Relaxed structures: P63/mmc MoS2(0001) on P42/mnm GeO2(110)

4 cells of MoS2(0001) on 2 of GeO2(110), with [1-100] along [001]; the film is strained by +4.6% and −2.0% in the plane and +0.0% along its normal. The learned potential PET-MAD placed the film on the substrate, for up to three pairs of terminations. DFT then relaxed up to 6 Å on each side of the interface, with the rest of the substrate held and the rest of the film rigid, and the same atoms of each slab alone.

The strained slab of P63/mmc MoS2(0001) alone (16 Mo and 32 S atoms), relaxed in r2SCAN+rVV10:
48
Lattice="5.7505 0 0 0 6.2219 0 0 0 35.84" pbc="T T F"
S 4.372 0.771 7.118
S 1.497 2.326 7.118
S 4.372 3.882 7.118
S 1.497 5.437 7.118
Mo 0.522 0.771 8.658
Mo 3.398 2.326 8.658
Mo 0.522 3.882 8.658
Mo 3.398 5.437 8.658
S 4.373 0.77 10.2
S 1.497 2.326 10.2
S 4.373 3.881 10.2
S 1.497 5.437 10.2
S 0.516 0.768 13.275
S 3.392 2.324 13.275
S 0.516 3.879 13.275
S 3.392 5.435 13.275
Mo 4.365 0.769 14.821
Mo 1.49 2.324 14.821
Mo 4.365 3.88 14.821
Mo 1.49 5.435 14.821
S 0.516 0.768 16.367
S 3.391 2.323 16.367
S 0.516 3.879 16.367
S 3.391 5.434 16.367
S 4.365 0.769 19.471
S 1.49 2.325 19.471
S 4.365 3.88 19.471
S 1.49 5.436 19.471
Mo 0.517 0.768 21.017
Mo 3.392 2.324 21.017
Mo 0.517 3.879 21.017
Mo 3.392 5.434 21.017
S 4.365 0.768 22.564
S 1.49 2.323 22.564
S 4.365 3.879 22.564
S 1.49 5.434 22.564
S 0.51 0.767 25.621
S 3.385 2.322 25.621
S 0.51 3.878 25.621
S 3.385 5.433 25.621
Mo 4.359 0.766 27.166
Mo 1.484 2.321 27.166
Mo 4.359 3.877 27.166
Mo 1.484 5.432 27.166
S 0.511 0.766 28.711
S 3.386 2.321 28.711
S 0.511 3.877 28.711
S 3.386 5.432 28.711
